Relaxed surfaces of Sr3Ti2O7 (I4/mmm)

Miller indices refer to the conventional cell with roughly a = 3.9 Å, c = 20.4 Å. A slab's termination, or an adsorbate's site, needn't be the most stable one. Unless it was free, the lattice is the bulk crystal's, which may come from another functional.

A (001) slab with H added as an adsorbate (1 H, 14 O, 6 Sr and 4 Ti atoms, net moment 0.3 μB), relaxed in r2SCAN with the first 14 atoms held:
25
Lattice="3.9026 3.9026 0 -3.9026 3.9026 0 0 0 23.2752" pbc="T T F"
O 0 0 6.467
O 0 3.903 6.467
Sr -1.951 1.951 6.667
Sr 1.951 1.951 6.667
Ti 0 0 8.383
O 0 1.951 8.418
O -1.951 3.903 8.418
Ti 0 3.903 8.383
O 1.951 3.903 8.418
O 0 5.854 8.418
O 0 0 10.388
Sr -1.951 1.951 10.388
Sr 1.951 1.951 10.388
O 0 3.903 10.388
Ti 0 3.903 12.204
Ti 0 0 12.427
O 0 1.984 12.424
O -1.919 3.903 12.424
O 1.919 3.903 12.423
O 0 5.822 12.423
Sr -1.951 1.952 14.135
Sr 1.952 1.952 14.135
O 0 7.804 14.319
O -0.001 3.899 14.707
H -0.001 3.903 15.673

A (001) slab (14 O, 6 Sr and 4 Ti atoms), relaxed in r2SCAN with the first 14 atoms held:
24
Lattice="3.9026 3.9026 0 -3.9026 3.9026 0 0 0 23.2752" pbc="T T F"
O 0 0 6.467
O 0 3.903 6.467
Sr -1.951 1.951 6.667
Sr 1.951 1.951 6.667
Ti 0 0 8.383
O 0 1.951 8.418
O -1.951 3.903 8.418
Ti 0 3.903 8.383
O 1.951 3.903 8.418
O 0 5.854 8.418
O 0 0 10.388
Sr -1.951 1.951 10.388
Sr 1.951 1.951 10.388
O 0 3.903 10.388
O 0 1.946 12.359
O -1.951 3.895 12.359
Ti 0 3.897 12.393
O 1.951 3.896 12.359
O 0 5.848 12.359
Ti 0 7.799 12.394
Sr -1.951 5.844 14.112
Sr 1.951 5.843 14.112
O -0.001 3.889 14.312
O 0 7.792 14.308

A (001) slab (14 O, 6 Sr and 4 Ti atoms), relaxed in HSE06+D4 with the first 14 atoms held:
24
Lattice="3.9026 3.9026 0 -3.9026 3.9026 0 0 0 23.2752" pbc="T T F"
O 0 0 6.467
O 0 3.903 6.467
Sr -1.951 1.951 6.667
Sr 1.951 1.951 6.667
Ti 0 0 8.383
O 0 1.951 8.418
O -1.951 3.903 8.418
Ti 0 3.903 8.383
O 1.951 3.903 8.418
O 0 5.854 8.418
O 0 0 10.388
Sr -1.951 1.951 10.388
Sr 1.951 1.951 10.388
O 0 3.903 10.388
O 0 1.951 12.333
O -1.951 3.903 12.333
O 1.951 3.903 12.333
O 0 5.854 12.333
Ti 0 0 12.367
Ti 0 3.903 12.367
Sr -1.951 1.951 14.063
Sr 1.951 1.951 14.063
O 0 0 14.261
O 0 3.903 14.261

A (001) slab with H added as an adsorbate (1 H, 14 O, 6 Sr and 4 Ti atoms, net moment 1 μB), relaxed in HSE06+D4 with the first 14 atoms held:
25
Lattice="3.9026 3.9026 0 -3.9026 3.9026 0 0 0 23.2752" pbc="T T F"
O 0 0 6.467
O 0 3.903 6.467
Sr -1.951 1.951 6.667
Sr 1.951 1.951 6.667
Ti 0 0 8.383
O 0 1.951 8.418
O -1.951 3.903 8.418
Ti 0 3.903 8.383
O 1.951 3.903 8.418
O 0 5.854 8.418
O 0 0 10.388
Sr -1.951 1.951 10.388
Sr 1.951 1.951 10.388
O 0 3.903 10.388
Ti 0 3.903 12.196
Ti 0 0 12.419
O 0 1.992 12.395
O -1.911 3.903 12.395
O 1.911 3.903 12.395
O 0 5.814 12.395
Sr -1.951 1.951 14.081
Sr 1.951 1.951 14.081
O 0 0 14.276
O 0 3.902 14.637
H 0 3.903 15.6
